Relaxed structures: F-43m GaN(110) on Pnma Ca2Si(100)

6 cells of GaN(110) on 2 of Ca2Si(100), with [001] along [001]; the film is strained by +0.8% and +0.1% in the plane and +0.0% along its normal. The learned potential PET-MAD placed the film on the substrate, for up to three pairs of terminations. DFT then relaxed up to 6 Å on each side of the interface, with the rest of the substrate held and the rest of the film rigid, and the same atoms of each slab alone.

The interface (48 Ca, 72 Ga, 72 N and 24 Si atoms), relaxed in r2SCAN+rVV10:
216
Lattice="0 8.9982 0 -9.618 0 0 0 0 53.76" pbc="T T F"
Ca -8.418 7.293 6.72
Ca -3.609 7.293 6.72
Ca -8.423 3.648 7.193
Ca -3.614 3.648 7.193
Si -6.013 5.552 7.836
Si -1.204 5.552 7.836
Si -8.417 0.95 8.251
Si -3.608 0.95 8.251
Ca -6.011 8.471 8.889
Ca -1.202 8.471 8.889
Ca -6.009 2.896 9.775
Ca -1.2 2.896 9.775
Ca -8.412 6.114 10.137
Ca -3.603 6.114 10.137
Ca -8.416 0.677 11.215
Ca -3.607 0.677 11.215
Si -8.416 3.563 11.922
Si -3.607 3.563 11.922
Si -6.011 8.062 11.875
Si -1.202 8.062 11.875
Ca -6.011 5.175 12.624
Ca -1.202 5.175 12.624
Ca -6.011 1.607 13.65
Ca -1.202 1.607 13.65
Ca -8.416 7.391 13.941
Ca -3.607 7.391 13.941
Ca -8.416 3.823 14.968
Ca -3.607 3.823 14.968
Si -8.416 0.936 15.717
Si -3.607 0.936 15.717
Si -6.011 5.436 15.67
Si -1.202 5.436 15.67
Ca -6.011 8.322 16.419
Ca -1.202 8.322 16.419
Ca -6.011 2.892 17.445
Ca -1.202 2.892 17.445
Ca -8.416 6.106 17.736
Ca -3.607 6.106 17.736
Ca -8.416 0.676 18.762
Ca -3.607 0.676 18.762
Si -8.416 3.563 19.512
Si -3.607 3.563 19.512
Si -6.011 8.062 19.465
Si -1.202 8.062 19.465
Ca -6.011 5.175 20.214
Ca -1.202 5.175 20.214
Ca -6.011 1.607 21.24
Ca -1.202 1.607 21.24
Ca -8.416 7.391 21.531
Ca -3.607 7.391 21.531
Ca -8.416 3.823 22.557
Ca -3.607 3.823 22.557
Si -6.011 5.436 23.259
Si -1.202 5.436 23.259
Si -8.441 0.943 23.366
Si -3.583 0.943 23.366
Ca -6.012 8.393 23.992
Ca -1.203 8.314 24.11
Ca -1.202 2.78 24.905
Ca -6.013 2.868 25.039
Ca -8.282 6.128 25.239
Ca -3.743 6.128 25.239
Ca -8.348 0.576 26.692
Ca -3.677 0.577 26.685
Si -6.012 8.011 26.82
Si -8.474 3.55 26.974
Si -3.553 3.55 26.973
Si -1.205 8.236 27.266
Ca -1.204 5.433 27.417
Ca -6.014 5.463 27.819
Ca -1.205 2.178 28.253
Ca -6.012 2.022 28.514
Ga -6.014 8.383 29.407
N -7.629 0.587 29.475
N -4.4 0.587 29.476
Ga -9.053 4.136 29.515
Ga -2.976 4.136 29.515
Ga -9.312 8.573 29.548
Ga -2.717 8.573 29.548
N -1.206 5.017 29.606
N -7.506 5.224 29.696
N -4.523 5.223 29.696
N -1.206 0.687 29.866
Ga -6.015 4.335 30.312
Ga -7.696 1.668 31.119
Ga -4.333 1.668 31.119
N -9.177 2.923 31.137
N -2.852 2.923 31.137
Ga -1.206 6.215 31.105
N -9.256 7.391 31.14
N -2.773 7.391 31.14
N -6.015 2.726 31.215
Ga -7.635 6.38 31.214
Ga -4.394 6.379 31.213
N -6.015 7.45 31.157
Ga -1.206 1.866 31.298
Ga -9.206 4.042 32.739
Ga -2.824 4.042 32.739
Ga -9.257 8.519 32.749
Ga -2.773 8.519 32.749
Ga -6.015 8.555 32.745
N -7.646 0.625 32.761
N -4.384 0.625 32.761
N -1.206 0.67 32.837
N -1.206 5.139 32.758
N -7.596 5.154 32.786
N -4.435 5.154 32.786
Ga -6.015 4.004 32.891
Ga -7.643 1.757 34.342
Ga -4.387 1.757 34.342
N -9.216 2.908 34.344
N -2.815 2.908 34.344
Ga -1.206 6.263 34.34
N -9.227 7.39 34.346
N -6.015 7.411 34.343
N -2.804 7.39 34.346
Ga -1.206 1.799 34.385
N -6.015 2.849 34.388
Ga -7.616 6.291 34.364
Ga -4.414 6.291 34.364
N -7.618 0.645 35.939
N -4.412 0.645 35.939
N -1.206 0.645 35.939
Ga -9.221 4.025 35.939
Ga -6.015 4.025 35.939
Ga -2.809 4.025 35.939
N -7.618 5.144 35.939
N -4.412 5.144 35.939
N -1.206 5.144 35.939
Ga -9.221 8.524 35.939
Ga -6.015 8.524 35.939
Ga -2.809 8.524 35.939
Ga -7.618 1.775 37.528
Ga -4.412 1.775 37.528
Ga -1.206 1.775 37.528
N -9.221 2.895 37.528
N -6.015 2.895 37.528
N -2.809 2.895 37.528
Ga -7.618 6.274 37.528
Ga -4.412 6.274 37.528
Ga -1.206 6.274 37.528
N -9.221 7.394 37.528
N -6.015 7.394 37.528
N -2.809 7.394 37.528
N -7.618 0.645 39.117
N -4.412 0.645 39.117
N -1.206 0.645 39.117
Ga -9.221 4.025 39.117
Ga -6.015 4.025 39.117
Ga -2.809 4.025 39.117
N -7.618 5.144 39.117
N -4.412 5.144 39.117
N -1.206 5.144 39.117
Ga -9.221 8.524 39.117
Ga -6.015 8.524 39.117
Ga -2.809 8.524 39.117
Ga -7.618 1.775 40.706
Ga -4.412 1.775 40.706
Ga -1.206 1.775 40.706
N -9.221 2.895 40.706
N -6.015 2.895 40.706
N -2.809 2.895 40.706
Ga -7.618 6.274 40.706
Ga -4.412 6.274 40.706
Ga -1.206 6.274 40.706
N -9.221 7.394 40.706
N -6.015 7.394 40.706
N -2.809 7.394 40.706
N -7.618 0.645 42.295
N -4.412 0.645 42.295
N -1.206 0.645 42.295
Ga -9.221 4.025 42.295
Ga -6.015 4.025 42.295
Ga -2.809 4.025 42.295
N -7.618 5.144 42.295
N -4.412 5.144 42.295
N -1.206 5.144 42.295
Ga -9.221 8.524 42.295
Ga -6.015 8.524 42.295
Ga -2.809 8.524 42.295
Ga -7.617 1.785 43.859
Ga -4.411 1.785 43.859
Ga -1.205 1.785 43.859
N -9.22 2.904 43.886
N -6.014 2.904 43.886
N -2.808 2.904 43.886
Ga -7.617 6.284 43.859
Ga -4.411 6.284 43.859
Ga -1.205 6.284 43.859
N -9.22 7.403 43.886
N -6.014 7.403 43.886
N -2.808 7.403 43.886
N -7.616 0.636 45.47
N -4.41 0.636 45.47
N -1.204 0.636 45.47
Ga -9.219 4.041 45.509
Ga -6.013 4.041 45.509
Ga -2.807 4.041 45.509
N -7.616 5.135 45.47
N -4.41 5.135 45.47
N -1.204 5.135 45.47
Ga -9.219 8.54 45.509
Ga -6.013 8.54 45.509
Ga -2.807 8.54 45.509
Ga -7.616 1.995 46.835
Ga -4.41 1.995 46.835
Ga -1.204 1.995 46.835
Ga -7.616 6.494 46.835
Ga -4.41 6.494 46.835
Ga -1.204 6.494 46.835
N -9.219 2.877 47.058
N -6.013 2.877 47.058
N -2.807 2.877 47.058
N -9.219 7.377 47.058
N -6.013 7.377 47.058
N -2.807 7.377 47.058

The strained slab of F-43m GaN(110) alone (72 Ga and 72 N atoms), relaxed in r2SCAN+rVV10:
144
Lattice="0 8.9982 0 -9.618 0 0 0 0 30.72" pbc="T T F"
N -7.621 0.642 6.624
N -4.415 0.642 6.624
N -1.209 0.642 6.624
N -7.621 5.141 6.624
N -4.415 5.141 6.624
N -1.209 5.141 6.624
Ga -9.224 4.256 6.844
Ga -6.018 4.256 6.844
Ga -2.812 4.256 6.844
Ga -9.224 8.755 6.844
Ga -6.018 8.755 6.844
Ga -2.812 8.755 6.844
Ga -7.621 1.801 8.175
Ga -4.415 1.801 8.175
Ga -1.209 1.801 8.175
N -9.224 2.894 8.212
N -6.018 2.894 8.212
N -2.812 2.894 8.212
Ga -7.621 6.3 8.175
Ga -4.415 6.301 8.175
Ga -1.209 6.301 8.175
N -9.224 7.393 8.212
N -6.018 7.393 8.212
N -2.812 7.393 8.212
N -7.622 0.662 9.803
N -4.416 0.662 9.803
N -1.21 0.662 9.803
Ga -9.225 4.043 9.822
Ga -6.019 4.043 9.822
Ga -2.812 4.043 9.822
N -7.622 5.161 9.803
N -4.415 5.161 9.803
N -1.21 5.162 9.803
Ga -9.225 8.543 9.822
Ga -6.019 8.543 9.822
Ga -2.813 8.543 9.822
Ga -7.622 1.786 11.385
Ga -4.416 1.787 11.385
Ga -1.21 1.787 11.385
N -9.225 2.904 11.392
N -6.019 2.904 11.392
N -2.813 2.904 11.392
Ga -7.622 6.286 11.385
Ga -4.416 6.286 11.385
Ga -1.21 6.286 11.385
N -9.225 7.403 11.392
N -6.019 7.403 11.392
N -2.813 7.403 11.392
N -7.623 0.658 12.973
N -4.417 0.658 12.973
N -1.211 0.658 12.973
Ga -9.226 4.038 12.973
Ga -6.02 4.038 12.973
Ga -2.814 4.038 12.973
N -7.623 5.157 12.973
N -4.417 5.157 12.973
N -1.211 5.157 12.973
Ga -9.226 8.537 12.973
Ga -6.02 8.537 12.973
Ga -2.814 8.537 12.973
Ga -7.623 1.788 14.562
Ga -4.417 1.788 14.562
Ga -1.211 1.788 14.562
N -9.226 2.908 14.562
N -6.02 2.908 14.562
N -2.814 2.908 14.562
Ga -7.623 6.287 14.562
Ga -4.417 6.287 14.562
Ga -1.211 6.287 14.562
N -9.226 7.407 14.562
N -6.02 7.407 14.562
N -2.814 7.407 14.562
N -7.623 0.658 16.152
N -4.417 0.658 16.152
N -1.211 0.658 16.152
Ga -9.226 4.038 16.152
Ga -6.02 4.038 16.152
Ga -2.814 4.038 16.152
N -7.623 5.157 16.152
N -4.417 5.157 16.152
N -1.211 5.157 16.152
Ga -9.226 8.537 16.152
Ga -6.02 8.537 16.152
Ga -2.814 8.537 16.152
Ga -7.623 1.788 17.741
Ga -4.417 1.788 17.741
Ga -1.211 1.788 17.741
N -9.226 2.908 17.741
N -6.02 2.908 17.741
N -2.814 2.908 17.741
Ga -7.623 6.287 17.741
Ga -4.417 6.287 17.741
Ga -1.211 6.287 17.741
N -9.226 7.407 17.741
N -6.02 7.407 17.741
N -2.814 7.407 17.741
N -7.623 0.658 19.33
N -4.417 0.658 19.33
N -1.211 0.658 19.33
Ga -9.226 4.038 19.33
Ga -6.02 4.038 19.33
Ga -2.814 4.038 19.33
N -7.623 5.157 19.33
N -4.417 5.157 19.33
N -1.211 5.157 19.33
Ga -9.226 8.537 19.33
Ga -6.02 8.537 19.33
Ga -2.814 8.537 19.33
Ga -7.622 1.798 20.894
Ga -4.416 1.798 20.894
Ga -1.21 1.798 20.894
N -9.225 2.917 20.921
N -6.019 2.917 20.921
N -2.813 2.917 20.921
Ga -7.622 6.297 20.894
Ga -4.416 6.297 20.894
Ga -1.21 6.297 20.894
N -9.225 7.416 20.921
N -6.019 7.416 20.921
N -2.813 7.416 20.921
N -7.621 0.649 22.505
N -4.415 0.649 22.505
N -1.209 0.649 22.505
Ga -9.224 4.054 22.544
Ga -6.018 4.054 22.544
Ga -2.812 4.054 22.544
N -7.621 5.148 22.505
N -4.415 5.148 22.505
N -1.209 5.148 22.505
Ga -9.224 8.553 22.544
Ga -6.018 8.553 22.544
Ga -2.812 8.553 22.544
Ga -7.621 2.008 23.869
Ga -4.415 2.008 23.869
Ga -1.209 2.008 23.869
Ga -7.621 6.507 23.869
Ga -4.415 6.507 23.869
Ga -1.209 6.507 23.869
N -9.223 2.891 24.093
N -6.017 2.891 24.093
N -2.811 2.891 24.093
N -9.223 7.39 24.093
N -6.017 7.39 24.093
N -2.811 7.39 24.093
